Relaxed structures: Pn-3m Cu2O(111) on 6H SiC(0001)B

1 cell of Cu2O(111) on 4 of SiC(0001)B, with [1-10] along [11-20]; the film is strained by +2.5% and +2.5% in the plane and −4.3% along its normal. The learned potential PET-MAD placed the film on the substrate, for up to three pairs of terminations. DFT then relaxed up to 6 Å on each side of the interface, with the rest of the substrate held and the rest of the film rigid, and the same atoms of each slab alone.

The strained slab of Pn-3m Cu2O(111) alone (36 Cu and 18 O atoms), relaxed in r2SCAN+rVV10:
54
Lattice="6.1485 0 0 -3.0743 5.3248 0 0 0 33.6" pbc="T T F"
O 4.571 1.79 6.975
Cu 4.586 0.065 7.541
Cu -0.05 2.595 7.518
Cu 3.039 2.583 7.526
Cu 1.471 0.752 7.912
O 1.497 3.555 7.886
O -1.573 4.783 9.3
Cu 1.497 3.235 9.732
Cu -1.571 3.032 9.836
Cu -0.032 0.303 9.911
Cu 3.032 0.313 9.899
O 4.575 1.247 10.306
O 1.5 2.991 11.571
Cu 1.502 1.221 12.118
Cu 4.575 1.221 12.118
Cu -0.037 3.883 12.119
Cu 3.04 3.881 12.116
O -1.573 4.771 12.628
O 4.575 1.221 13.951
Cu -0.035 2.106 14.459
Cu 3.037 2.108 14.461
Cu -1.573 4.771 14.46
Cu 1.502 4.771 14.461
O 1.501 2.996 14.97
O -1.574 4.771 16.294
Cu -0.037 0.333 16.804
Cu 3.04 0.331 16.801
Cu -1.572 2.996 16.803
Cu 1.501 2.996 16.803
O 4.575 1.221 17.313
O 1.5 2.996 18.636
Cu 1.502 1.221 19.146
Cu 4.575 1.221 19.145
Cu -0.037 3.883 19.146
Cu 3.04 3.881 19.144
O -1.573 4.771 19.655
O 4.575 1.221 20.979
Cu -0.035 2.106 21.486
Cu 3.037 2.108 21.489
Cu -1.573 4.771 21.488
Cu 1.502 4.771 21.488
O 1.501 2.996 21.998
O -1.589 4.751 23.295
Cu 3.026 0.339 23.732
Cu -0.043 0.394 23.679
Cu 1.49 2.751 23.834
Cu -1.592 2.977 23.805
O 4.551 1.211 24.278
O 1.48 2.505 25.682
Cu 4.729 0.041 25.774
Cu -0.046 3.519 26.026
Cu 1.403 0.684 26.055
Cu 3.047 3.431 26.066
O -1.592 4.28 26.596
